Relaxed structures from a DFT study of interstitial S at the 1/2⟨111⟩ edge dislocation in Mo (Im-3m)

They can include metastable forms and reference structures, such as a clean host or a free molecule. Learned potentials proposed many of the starting structures, and made any amorphous part.

The defect in the dipole's cell (Mo609S), relaxed in PBEsol with the first 431 atoms held:
610
Lattice="39.4671 0 0 0.48 30.9928 -2.5555 0 0 7.6665" pbc="T T T"
Mo 0.737 15.525 -1.279
Mo 19.166 15.548 -1.276
Mo 3.352 15.666 -1.283
Mo 16.553 15.688 -1.271
Mo 5.978 15.79 -1.285
Mo 13.926 15.808 -1.269
Mo 8.623 15.868 -1.281
Mo 11.278 15.875 -1.274
Mo 19.305 20.083 -1.265
Mo 3.249 20.169 -1.292
Mo 16.651 20.191 -1.264
Mo 5.921 20.255 -1.288
Mo 8.605 20.305 -1.281
Mo 11.294 20.31 -1.274
Mo 13.979 20.27 -1.267
Mo 3.116 24.606 -1.279
Mo 16.776 24.633 -1.279
Mo 5.853 24.684 -1.278
Mo 8.585 24.732 -1.278
Mo 11.314 24.739 -1.277
Mo 14.043 24.704 -1.277
Mo 39.632 28.833 -1.274
Mo 19.711 28.874 -1.284
Mo 2.982 28.958 -1.275
Mo 16.897 29.002 -1.282
Mo 5.782 29.067 -1.276
Mo 8.563 29.141 -1.276
Mo 14.105 29.103 -1.283
Mo 11.332 29.156 -1.281
Mo 7.921 9.15 -0.061
Mo 0.536 0.027 -0.001
Mo 17.433 0.123 -0.001
Mo 3.369 0.162 -0.002
Mo 6.193 0.287 -0.003
Mo 14.602 0.259 -0.001
Mo 8.998 0.365 -0.001
Mo 11.792 0.355 -0.001
Mo 26 4.092 0.002
Mo 28.751 4.053 -0.001
Mo 31.499 4.063 -0.003
Mo 34.255 4.121 -0.004
Mo 23.237 4.174 0.003
Mo 37.024 4.211 -0.005
Mo 0.342 4.321 -0.009
Mo 20.457 4.281 0.006
Mo 3.151 4.448 -0.015
Mo 17.654 4.41 0.012
Mo 6.005 4.602 -0.018
Mo 14.806 4.567 0.015
Mo 11.882 4.737 0
Mo 8.942 4.756 -0.001
Mo 26.061 8.509 -0.007
Mo 28.769 8.474 -0.003
Mo 31.477 8.481 0.001
Mo 34.185 8.527 0.005
Mo 23.36 8.578 -0.009
Mo 36.887 8.604 0.007
Mo 20.668 8.673 -0.008
Mo 39.581 8.703 0.005
Mo 2.783 8.817 0
Mo 17.996 8.785 -0.003
Mo 15.368 8.926 0.015
Mo 5.402 8.957 -0.021
Mo 10.372 9.237 0.008
Mo 28.786 12.909 -0.006
Mo 31.459 12.915 0.003
Mo 26.12 12.958 -0.013
Mo 34.122 12.977 0.009
Mo 23.472 13.054 -0.015
Mo 36.768 13.08 0.011
Mo 20.845 13.179 -0.012
Mo 39.395 13.207 0.009
Mo 2.541 13.349 0.006
Mo 18.233 13.32 -0.008
Mo 5.145 13.5 0.004
Mo 15.631 13.474 -0.004
Mo 7.76 13.626 0.002
Mo 13.021 13.609 -0.001
Mo 10.391 13.67 0
Mo 39.271 17.75 -0.011
Mo 2.426 17.883 -0.013
Mo 18.353 17.864 0.012
Mo 5.066 17.995 -0.012
Mo 15.719 17.981 0.014
Mo 7.724 18.072 -0.007
Mo 10.396 18.096 0.002
Mo 13.065 18.064 0.01
Mo 2.286 22.367 -0.008
Mo 15.813 22.448 0.007
Mo 18.508 22.36 0.006
Mo 4.986 22.452 -0.007
Mo 7.693 22.509 -0.004
Mo 10.401 22.529 0.001
Mo 13.109 22.507 0.004
Mo 2.124 26.756 0.004
Mo 18.688 26.756 -0.007
Mo 4.898 26.854 0.002
Mo 7.657 26.924 0.001
Mo 10.407 26.95 0
Mo 13.156 26.926 -0.003
Mo 15.914 26.857 -0.004
Mo 21.696 30.924 -0.001
Mo 38.594 30.931 -0.001
Mo 12.836 9.119 0.058
Mo 4.847 6.682 1.25
Mo 7.726 6.818 1.226
Mo 22.242 2.038 1.281
Mo 36.157 2.006 1.274
Mo 38.969 2.127 1.272
Mo 19.421 2.17 1.283
Mo 2.33 2.26 1.269
Mo 16.58 2.319 1.285
Mo 5.179 2.408 1.269
Mo 8.033 2.543 1.271
Mo 13.721 2.477 1.281
Mo 10.875 2.571 1.279
Mo 25.12 6.316 1.276
Mo 27.85 6.268 1.276
Mo 30.578 6.262 1.276
Mo 33.309 6.298 1.277
Mo 22.385 6.396 1.278
Mo 36.044 6.367 1.277
Mo 19.643 6.496 1.283
Mo 38.785 6.46 1.275
Mo 2.066 6.567 1.267
Mo 16.886 6.612 1.296
Mo 14.068 6.742 1.31
Mo 11.056 6.852 1.3
Mo 27.882 10.699 1.27
Mo 30.571 10.69 1.277
Mo 33.258 10.725 1.284
Mo 22.534 10.842 1.262
Mo 25.2 10.752 1.264
Mo 35.934 10.801 1.29
Mo 38.594 10.906 1.29
Mo 1.764 11.03 1.288
Mo 19.887 10.957 1.265
Mo 17.268 11.093 1.27
Mo 4.369 11.178 1.281
Mo 14.681 11.264 1.281
Mo 6.945 11.353 1.271
Mo 12.107 11.42 1.286
Mo 9.524 11.462 1.274
Mo 22.646 15.356 1.27
Mo 38.463 15.43 1.279
Mo 20.036 15.499 1.276
Mo 1.608 15.573 1.275
Mo 17.425 15.642 1.284
Mo 4.225 15.71 1.271
Mo 6.857 15.822 1.271
Mo 14.804 15.772 1.287
Mo 9.509 15.879 1.276
Mo 12.163 15.86 1.284
Mo 1.477 20.097 1.264
Mo 4.138 20.201 1.263
Mo 14.872 20.248 1.29
Mo 17.538 20.157 1.291
Mo 6.814 20.276 1.27
Mo 9.502 20.311 1.276
Mo 12.19 20.302 1.284
Mo 1.288 24.542 1.279
Mo 4.029 24.635 1.277
Mo 17.689 24.604 1.276
Mo 6.765 24.704 1.276
Mo 9.495 24.739 1.278
Mo 12.223 24.732 1.278
Mo 14.953 24.684 1.278
Mo 1.106 28.876 1.282
Mo 3.917 28.997 1.28
Mo 17.833 28.961 1.272
Mo 6.712 29.097 1.28
Mo 12.255 29.145 1.275
Mo 15.033 29.074 1.272
Mo 9.486 29.154 1.278
Mo 37.95 4.246 2.55
Mo 1.275 4.361 2.545
Mo 4.096 4.495 2.539
Mo 6.971 4.659 2.537
Mo 26.964 8.493 2.55
Mo 21.564 8.639 2.547
Mo 24.26 8.552 2.547
Mo 6.254 9.014 2.521
Mo 8.748 9.203 2.507
Mo 27.007 12.936 2.544
Mo 24.353 13.019 2.54
Mo 21.718 13.135 2.542
Mo 19.102 13.271 2.546
Mo 0.676 17.796 2.544
Mo 3.303 17.923 2.542
Mo 5.95 18.025 2.544
Mo 3.185 22.398 2.547
Mo 5.887 22.475 2.549
Mo 1.48 0.072 2.554
Mo 18.378 0.075 2.554
Mo 4.312 0.206 2.554
Mo 15.544 0.216 2.554
Mo 7.13 0.321 2.553
Mo 12.727 0.331 2.556
Mo 9.93 0.373 2.554
Mo 24.16 4.143 2.558
Mo 26.917 4.074 2.557
Mo 29.666 4.051 2.554
Mo 32.417 4.078 2.552
Mo 35.176 4.148 2.552
Mo 21.386 4.243 2.561
Mo 18.592 4.365 2.566
Mo 15.761 4.51 2.57
Mo 12.871 4.684 2.567
Mo 9.923 4.78 2.555
Mo 29.671 8.472 2.554
Mo 32.38 8.492 2.558
Mo 35.087 8.55 2.561
Mo 37.787 8.635 2.562
Mo 1.008 8.739 2.56
Mo 18.882 8.746 2.551
Mo 3.665 8.86 2.552
Mo 16.235 8.876 2.562
Mo 13.665 9.045 2.599
Mo 11.18 9.222 2.593
Mo 29.677 12.905 2.552
Mo 32.348 12.93 2.561
Mo 35.006 13.008 2.566
Mo 37.646 13.12 2.566
Mo 0.801 13.253 2.564
Mo 3.409 13.399 2.561
Mo 16.498 13.422 2.551
Mo 6.015 13.547 2.559
Mo 13.892 13.569 2.553
Mo 8.635 13.652 2.557
Mo 11.269 13.661 2.556
Mo 19.227 17.82 2.566
Mo 16.6 17.945 2.569
Mo 13.952 18.041 2.567
Mo 8.614 18.086 2.55
Mo 11.287 18.092 2.56
Mo 16.712 22.421 2.562
Mo 8.596 22.52 2.553
Mo 11.304 22.526 2.557
Mo 14.012 22.491 2.56
Mo 3.05 26.791 2.558
Mo 16.837 26.826 2.55
Mo 5.819 26.882 2.557
Mo 8.574 26.938 2.556
Mo 11.323 26.948 2.554
Mo 14.074 26.907 2.552
Mo 39.539 30.976 2.555
Mo 23.177 1.997 3.836
Mo 37.092 2.045 3.829
Mo 20.364 2.124 3.837
Mo 0.443 2.17 3.827
Mo 3.277 2.308 3.824
Mo 17.53 2.267 3.84
Mo 14.674 2.425 3.839
Mo 6.132 2.458 3.825
Mo 8.98 2.568 3.826
Mo 11.822 2.555 3.837
Mo 26.031 6.296 3.831
Mo 28.759 6.262 3.831
Mo 31.488 6.269 3.831
Mo 34.22 6.318 3.832
Mo 23.297 6.366 3.832
Mo 36.957 6.397 3.832
Mo 0.233 6.494 3.828
Mo 20.558 6.461 3.835
Mo 2.987 6.605 3.816
Mo 17.809 6.572 3.845
Mo 5.788 6.724 3.801
Mo 8.73 6.847 3.791
Mo 26.093 10.73 3.821
Mo 28.778 10.691 3.827
Mo 31.467 10.697 3.834
Mo 34.152 10.747 3.842
Mo 23.421 10.809 3.817
Mo 36.823 10.834 3.845
Mo 20.767 10.916 3.819
Mo 39.476 10.945 3.845
Mo 18.138 11.045 3.824
Mo 2.636 11.076 3.842
Mo 5.231 11.236 3.833
Mo 15.54 11.203 3.832
Mo 7.805 11.399 3.826
Mo 12.967 11.376 3.841
Mo 10.387 11.468 3.835
Mo 36.719 15.337 3.837
Mo 20.905 15.451 3.829
Mo 39.334 15.478 3.833
Mo 2.48 15.62 3.828
Mo 18.296 15.595 3.837
Mo 15.679 15.732 3.841
Mo 5.101 15.752 3.825
Mo 7.739 15.848 3.828
Mo 13.045 15.837 3.841
Mo 10.394 15.881 3.835
Mo 2.362 20.134 3.819
Mo 18.423 20.121 3.846
Mo 5.028 20.23 3.821
Mo 15.762 20.221 3.846
Mo 7.709 20.293 3.827
Mo 10.398 20.313 3.834
Mo 13.085 20.288 3.841
Mo 2.202 24.575 3.833
Mo 18.602 24.572 3.83
Mo 4.942 24.661 3.832
Mo 7.675 24.72 3.832
Mo 10.405 24.741 3.833
Mo 13.133 24.72 3.833
Mo 15.864 24.66 3.832
Mo 2.045 28.918 3.836
Mo 18.771 28.919 3.827
Mo 4.851 29.034 3.835
Mo 15.964 29.04 3.828
Mo 7.638 29.122 3.835
Mo 13.179 29.128 3.829
Mo 10.409 29.159 3.832
Mo 15.018 6.695 3.86
Mo 12.106 6.833 3.881
Mo 19.324 0.027 5.11
Mo 2.425 0.117 5.11
Mo 5.254 0.248 5.109
Mo 16.488 0.17 5.109
Mo 8.065 0.348 5.109
Mo 13.663 0.298 5.111
Mo 10.86 0.369 5.109
Mo 25.081 4.116 5.113
Mo 27.834 4.061 5.111
Mo 30.582 4.054 5.108
Mo 33.335 4.097 5.107
Mo 22.313 4.207 5.115
Mo 36.099 4.179 5.106
Mo 19.526 4.322 5.119
Mo 38.878 4.283 5.103
Mo 2.211 4.403 5.099
Mo 5.047 4.546 5.093
Mo 16.71 4.458 5.126
Mo 13.843 4.626 5.127
Mo 7.948 4.712 5.099
Mo 10.895 4.772 5.108
Mo 25.16 8.528 5.103
Mo 27.866 8.482 5.106
Mo 30.574 8.474 5.11
Mo 33.283 8.508 5.114
Mo 22.462 8.607 5.102
Mo 35.988 8.576 5.117
Mo 19.774 8.708 5.104
Mo 38.685 8.668 5.117
Mo 1.898 8.776 5.114
Mo 17.114 8.829 5.112
Mo 4.54 8.907 5.101
Mo 14.512 8.981 5.139
Mo 7.095 9.082 5.061
Mo 9.574 9.234 5.087
Mo 27.895 12.919 5.101
Mo 30.568 12.907 5.111
Mo 25.235 12.986 5.096
Mo 33.236 12.951 5.118
Mo 35.888 13.042 5.121
Mo 22.594 13.093 5.096
Mo 19.972 13.224 5.099
Mo 38.521 13.163 5.121
Mo 1.672 13.3 5.119
Mo 4.277 13.45 5.115
Mo 17.365 13.37 5.104
Mo 14.762 13.523 5.107
Mo 6.886 13.59 5.114
Mo 12.146 13.64 5.111
Mo 9.513 13.667 5.112
Mo 1.55 17.84 5.099
Mo 20.099 17.774 5.12
Mo 17.478 17.906 5.124
Mo 4.184 17.96 5.098
Mo 14.837 18.013 5.123
Mo 6.836 18.051 5.101
Mo 9.504 18.094 5.109
Mo 12.177 18.081 5.118
Mo 1.388 22.334 5.103
Mo 4.085 22.426 5.103
Mo 17.611 22.392 5.118
Mo 6.79 22.494 5.105
Mo 9.499 22.527 5.11
Mo 12.207 22.519 5.113
Mo 14.913 22.471 5.117
Mo 1.196 26.72 5.116
Mo 3.974 26.824 5.113
Mo 17.761 26.792 5.105
Mo 6.739 26.905 5.112
Mo 9.491 26.947 5.111
Mo 12.239 26.94 5.108
Mo 14.993 26.884 5.107
Mo 20.75 30.972 5.11
Mo 12.011 9.179 5.168
Mo 6.746 6.771 6.35
Mo 35.223 1.969 6.385
Mo 21.304 2.08 6.392
Mo 38.03 2.085 6.383
Mo 1.385 2.214 6.382
Mo 18.477 2.218 6.394
Mo 4.227 2.357 6.38
Mo 15.628 2.372 6.396
Mo 7.084 2.505 6.384
Mo 12.77 2.521 6.391
Mo 9.927 2.575 6.386
Mo 24.209 6.34 6.387
Mo 26.94 6.28 6.386
Mo 29.668 6.26 6.387
Mo 32.398 6.281 6.387
Mo 35.132 6.341 6.387
Mo 21.472 6.427 6.389
Mo 37.871 6.428 6.387
Mo 1.149 6.53 6.381
Mo 18.727 6.533 6.397
Mo 3.913 6.644 6.367
Mo 15.956 6.653 6.412
Mo 13.098 6.794 6.433
Mo 9.837 6.851 6.375
Mo 26.987 10.712 6.378
Mo 29.674 10.688 6.385
Mo 32.363 10.709 6.392
Mo 24.31 10.779 6.374
Mo 35.044 10.772 6.399
Mo 21.649 10.878 6.373
Mo 37.71 10.868 6.401
Mo 0.888 10.987 6.401
Mo 19.011 11 6.377
Mo 3.505 11.125 6.396
Mo 16.403 11.146 6.383
Mo 6.089 11.297 6.385
Mo 13.826 11.325 6.396
Mo 8.665 11.438 6.381
Mo 11.248 11.452 6.396
Mo 21.775 15.403 6.383
Mo 37.592 15.383 6.391
Mo 31.888 24.075 -1.415
Mo 29.681 19.519 -1.291
Mo 27.096 19.615 -1.28
Mo 32.274 19.6 -1.275
Mo 24.52 19.791 -1.265
Mo 34.855 19.756 -1.291
Mo 21.926 19.947 -1.263
Mo 37.449 19.918 -1.298
Mo 0.602 20.053 -1.294
Mo 27.74 24.132 -1.307
Mo 24.979 24.303 -1.279
Mo 34.451 24.265 -1.279
Mo 22.239 24.428 -1.277
Mo 37.128 24.398 -1.279
Mo 0.382 24.508 -1.281
Mo 19.507 24.538 -1.276
Mo 28.24 28.447 -1.266
Mo 31.094 28.428 -1.278
Mo 33.95 28.55 -1.282
Mo 25.381 28.589 -1.269
Mo 22.533 28.74 -1.28
Mo 36.808 28.704 -1.279
S 29.877 23.806 -0.428
Mo 28.799 17.333 -0.002
Mo 31.438 17.348 -0.006
Mo 26.175 17.422 0.001
Mo 34.059 17.45 -0.008
Mo 23.57 17.572 0.005
Mo 36.665 17.598 -0.009
Mo 20.967 17.724 0.009
Mo 28.839 21.711 -0.004
Mo 31.347 21.773 0.003
Mo 26.359 21.941 -0.012
Mo 33.857 21.982 -0.007
Mo 23.806 22.115 0.01
Mo 36.44 22.13 -0.015
Mo 21.176 22.249 0.012
Mo 39.081 22.258 -0.013
Mo 30.135 26.192 -0.008
Mo 27.142 26.332 0.03
Mo 33.145 26.349 -0.001
Mo 24.274 26.504 0
Mo 36.011 26.527 0.007
Mo 21.468 26.639 -0.003
Mo 38.812 26.649 0.005
Mo 30.144 30.622 -0.002
Mo 27.346 30.672 0.004
Mo 32.942 30.677 -0.003
Mo 24.522 30.793 0.003
Mo 35.764 30.8 -0.004
Mo 30.587 1.846 1.276
Mo 25.041 1.93 1.283
Mo 27.82 1.857 1.281
Mo 33.361 1.906 1.274
Mo 27.909 15.138 1.272
Mo 30.563 15.119 1.276
Mo 25.266 15.223 1.268
Mo 33.214 15.177 1.282
Mo 35.847 15.289 1.282
Mo 30.545 19.521 1.28
Mo 27.952 19.558 1.277
Mo 33.131 19.649 1.268
Mo 25.376 19.724 1.287
Mo 35.715 19.815 1.258
Mo 22.792 19.898 1.294
Mo 20.179 20.038 1.292
Mo 38.318 19.965 1.26
Mo 32.457 24.168 1.329
Mo 25.922 24.255 1.269
Mo 35.269 24.32 1.284
Mo 23.155 24.387 1.28
Mo 38.031 24.436 1.273
Mo 20.419 24.503 1.28
Mo 29.193 28.43 1.276
Mo 32.035 28.447 1.269
Mo 26.329 28.546 1.284
Mo 34.905 28.604 1.271
Mo 23.477 28.691 1.281
Mo 20.645 28.833 1.273
Mo 37.753 28.752 1.28
Mo 28.768 24.131 1.611
Mo 32.314 17.367 2.549
Mo 34.928 17.5 2.545
Mo 37.534 17.648 2.545
Mo 27.214 21.864 2.524
Mo 34.697 22.032 2.537
Mo 37.309 22.181 2.538
Mo 0.501 22.296 2.544
Mo 31.125 26.229 2.541
Mo 33.88 30.716 2.55
Mo 29.682 17.327 2.553
Mo 27.048 17.381 2.558
Mo 24.437 17.52 2.56
Mo 21.836 17.675 2.564
Mo 29.706 21.748 2.555
Mo 32.175 21.84 2.57
Mo 24.681 22.068 2.563
Mo 22.061 22.209 2.569
Mo 19.397 22.323 2.565
Mo 28.119 26.342 2.618
Mo 25.227 26.448 2.562
Mo 34.099 26.424 2.552
Mo 22.398 26.596 2.552
Mo 36.942 26.564 2.557
Mo 19.61 26.72 2.551
Mo 39.74 26.685 2.559
Mo 28.279 30.648 2.558
Mo 31.074 30.634 2.552
Mo 25.464 30.751 2.56
Mo 36.708 30.845 2.552
Mo 22.635 30.883 2.557
Mo 28.742 1.846 3.834
Mo 25.969 1.9 3.837
Mo 31.509 1.859 3.829
Mo 34.291 1.936 3.829
Mo 28.793 15.121 3.829
Mo 31.448 15.132 3.834
Mo 26.144 15.189 3.823
Mo 34.095 15.21 3.838
Mo 23.518 15.308 3.825
Mo 28.818 19.535 3.825
Mo 31.411 19.562 3.836
Mo 26.236 19.668 3.839
Mo 33.995 19.69 3.819
Mo 23.66 19.847 3.847
Mo 36.58 19.867 3.814
Mo 21.054 19.995 3.848
Mo 39.192 20.01 3.815
Mo 26.865 24.204 3.843
Mo 33.414 24.22 3.799
Mo 24.074 24.347 3.832
Mo 36.206 24.358 3.822
Mo 21.328 24.465 3.837
Mo 38.941 24.473 3.829
Mo 30.142 28.432 3.835
Mo 32.996 28.508 3.815
Mo 24.427 28.642 3.836
Mo 35.86 28.658 3.831
Mo 21.586 28.788 3.83
Mo 38.696 28.794 3.835
Mo 30.171 24.186 3.86
Mo 27.278 28.503 3.851
Mo 28.052 21.811 5.049
Mo 30.562 17.331 5.109
Mo 27.924 17.353 5.109
Mo 33.189 17.407 5.102
Mo 25.306 17.473 5.115
Mo 35.8 17.544 5.102
Mo 22.704 17.624 5.118
Mo 38.403 17.698 5.1
Mo 30.514 21.757 5.104
Mo 33.027 21.88 5.1
Mo 25.538 22.01 5.109
Mo 35.571 22.08 5.092
Mo 22.942 22.166 5.122
Mo 38.195 22.219 5.094
Mo 20.289 22.288 5.121
Mo 29.145 26.27 5.104
Mo 32.169 26.331 5.057
Mo 26.177 26.402 5.125
Mo 35.066 26.471 5.103
Mo 23.336 26.554 5.109
Mo 37.881 26.607 5.112
Mo 20.537 26.68 5.106
Mo 29.212 30.629 5.115
Mo 26.405 30.71 5.117
Mo 32.009 30.653 5.11
Mo 23.581 30.836 5.114
Mo 34.821 30.757 5.107
Mo 37.653 30.89 5.109
Mo 29.665 1.842 6.388
Mo 26.897 1.875 6.393
Mo 32.434 1.88 6.385
Mo 24.109 1.964 6.393
Mo 29.679 15.117 6.385
Mo 27.025 15.159 6.38
Mo 32.333 15.151 6.392
Mo 34.971 15.248 6.394
Mo 24.39 15.263 6.379
